Relaxed surfaces of ScCoC (P42/mmc)

Miller indices refer to the conventional cell with roughly a = 3.5 Å, c = 6.0 Å. A slab's termination, or an adsorbate's site, needn't be the most stable one. Unless it was free, the lattice is the bulk crystal's, which may come from another functional.

A (001) slab (16 C, 16 Co and 16 Sc atoms, net moment 0.4 μB), relaxed in r2SCAN with the first 26 atoms held:
48
Lattice="7.111 0 0 0 7.111 0 0 0 27.2565" pbc="T T F"
Sc 0 0 6.383
Sc 3.555 0 6.383
C 3.563 1.705 7.775
C 7.103 1.705 7.775
C 0.008 5.406 7.775
C 3.548 5.406 7.775
Co 1.778 1.582 7.858
Co 5.333 1.578 7.902
Co 1.778 5.533 7.902
Co 5.333 5.529 7.858
Sc 0 3.555 9.151
Sc 3.555 3.555 9.151
Sc 0 0 9.369
Sc 3.555 0 9.369
C 1.778 0 10.834
C 5.333 0 10.834
Co 1.778 1.778 10.834
Co 5.333 1.778 10.834
C 1.778 3.555 10.834
C 5.333 3.555 10.834
Co 1.778 5.333 10.834
Co 5.333 5.333 10.834
Sc 0 0 12.378
Sc 3.555 0 12.378
Sc 0 3.555 12.378
Sc 3.555 3.555 12.378
C 0 1.76 13.914
C 3.556 1.76 13.914
Co 5.333 1.767 13.944
Co 1.778 5.344 13.944
C 0 5.351 13.914
C 3.555 5.351 13.914
Co 1.778 1.764 13.955
Co 5.333 5.347 13.955
Sc 0 3.555 15.391
Sc 3.555 3.555 15.391
Sc 0 0 15.569
Sc 3.555 0 15.569
Co 1.778 1.738 16.857
Co 5.333 1.741 16.894
Co 1.778 5.37 16.894
Co 5.333 5.373 16.857
C 1.778 0.001 16.998
C 1.778 3.55 17.042
C 5.333 3.561 17.042
C 5.333 7.11 16.998
Sc 0 3.555 18.297
Sc 3.555 3.555 18.297

A (001) slab (16 C, 16 Co and 16 Sc atoms, net moment 0.4 μB), relaxed in r2SCAN with the first 26 atoms held:
48
Lattice="7.111 0 0 0 7.111 0 0 0 27.2565" pbc="T T F"
Sc 0 3.555 6.454
Sc 3.555 3.555 6.454
C 1.778 3.55 7.711
C 5.333 3.561 7.711
C 1.778 0.002 7.768
C 5.333 7.109 7.768
Co 1.778 1.739 7.895
Co 5.333 1.741 7.855
Co 1.778 5.37 7.855
Co 5.333 5.372 7.895
Sc 0 0 9.194
Sc 3.555 0 9.194
Sc 0 3.555 9.359
Sc 3.555 3.555 9.359
C 0 1.778 10.834
Co 1.778 1.778 10.834
C 3.555 1.778 10.834
Co 5.333 1.778 10.834
C 0 5.333 10.834
Co 1.778 5.333 10.834
C 3.555 5.333 10.834
Co 5.333 5.333 10.834
Sc 0 0 12.378
Sc 3.555 0 12.378
Sc 0 3.555 12.378
Sc 3.555 3.555 12.378
C 1.778 0.009 13.842
C 5.333 7.102 13.842
Co 1.778 1.789 13.94
Co 5.333 5.322 13.94
Co 5.333 1.772 13.956
C 5.333 3.549 13.988
C 1.778 3.562 13.988
Co 1.778 5.339 13.956
Sc 0 0 15.364
Sc 3.555 0 15.364
Sc 0 3.555 15.624
Sc 3.555 3.555 15.624
Co 5.333 1.561 16.836
Co 1.778 5.55 16.836
Co 1.778 1.564 16.883
Co 5.333 5.547 16.883
C 3.563 1.695 16.973
C 7.103 1.695 16.973
C 0.008 5.416 16.973
C 3.548 5.416 16.973
Sc 0 0 18.369
Sc 3.555 0 18.369

A (001) slab with H added as an adsorbate (16 C, 16 Co, 1 H and 16 Sc atoms, net moment 0.7 μB), relaxed in r2SCAN with the first 26 atoms held:
49
Lattice="7.111 0 0 0 7.111 0 0 0 27.2565" pbc="T T F"
Sc 0 3.555 6.454
Sc 3.555 3.555 6.454
C 1.778 3.55 7.711
C 5.333 3.561 7.711
C 1.778 0.002 7.768
C 5.333 7.109 7.768
Co 1.778 1.739 7.895
Co 5.333 1.741 7.855
Co 1.778 5.37 7.855
Co 5.333 5.372 7.895
Sc 0 0 9.194
Sc 3.555 0 9.194
Sc 0 3.555 9.359
Sc 3.555 3.555 9.359
C 0 1.778 10.834
Co 1.778 1.778 10.834
C 3.555 1.778 10.834
Co 5.333 1.778 10.834
C 0 5.333 10.834
Co 1.778 5.333 10.834
C 3.555 5.333 10.834
Co 5.333 5.333 10.834
Sc 0 0 12.378
Sc 3.555 0 12.378
Sc 0 3.555 12.378
Sc 3.555 3.555 12.378
C 1.778 7.109 13.83
Co 1.777 1.781 13.904
Co 1.777 5.328 13.869
C 5.333 7.11 13.853
Co 5.333 1.777 13.981
C 1.777 3.556 13.982
C 5.333 3.555 14
Co 5.333 5.333 13.984
Sc 0.028 7.106 15.371
Sc 3.527 7.106 15.371
Sc 0.045 3.56 15.622
Sc 3.509 3.56 15.622
Co 5.333 1.631 16.735
Co 5.332 5.481 16.744
Co 1.777 1.483 16.975
C 3.56 1.693 16.968
C 7.106 1.694 16.968
C 3.558 5.42 16.979
C 7.106 5.42 16.979
Co 1.777 5.633 16.997
Sc 3.707 0.008 18.391
Sc 6.958 0.008 18.391
H 5.332 0.008 19.589

A (001) slab (16 C, 16 Co and 16 Sc atoms), relaxed in r2SCAN with the first 26 atoms held:
48
Lattice="7.111 0 0 0 7.111 0 0 0 27.2565" pbc="T T F"
Sc 0 3.555 6.454
Sc 3.555 3.555 6.454
C 1.778 3.55 7.711
C 5.333 3.561 7.711
C 1.778 0.002 7.768
C 5.333 7.109 7.768
Co 1.778 1.739 7.895
Co 5.333 1.741 7.855
Co 1.778 5.37 7.855
Co 5.333 5.372 7.895
Sc 0 0 9.194
Sc 3.555 0 9.194
Sc 0 3.555 9.359
Sc 3.555 3.555 9.359
C 0 1.778 10.834
Co 1.778 1.778 10.834
C 3.555 1.778 10.834
Co 5.333 1.778 10.834
C 0 5.333 10.834
Co 1.778 5.333 10.834
C 3.555 5.333 10.834
Co 5.333 5.333 10.834
Sc 0 0 12.378
Sc 3.555 0 12.378
Sc 0 3.555 12.378
Sc 3.555 3.555 12.378
C 1.778 7.107 13.835
C 5.333 7.104 13.849
Co 1.777 1.779 13.941
Co 1.777 5.326 13.879
Co 5.333 1.773 13.978
C 1.777 3.557 13.987
C 5.333 3.552 13.995
Co 5.333 5.326 13.967
Sc 0.016 7.102 15.367
Sc 3.539 7.102 15.367
Sc 0.03 3.571 15.623
Sc 3.525 3.571 15.623
Co 5.333 1.614 16.778
Co 5.332 5.507 16.808
Co 1.777 1.519 16.905
C 3.558 1.704 16.957
C 7.107 1.704 16.957
C 3.556 5.427 16.986
C 7.109 5.427 16.986
Co 1.777 5.623 16.972
Sc 3.639 0.019 18.375
Sc 7.025 0.019 18.375
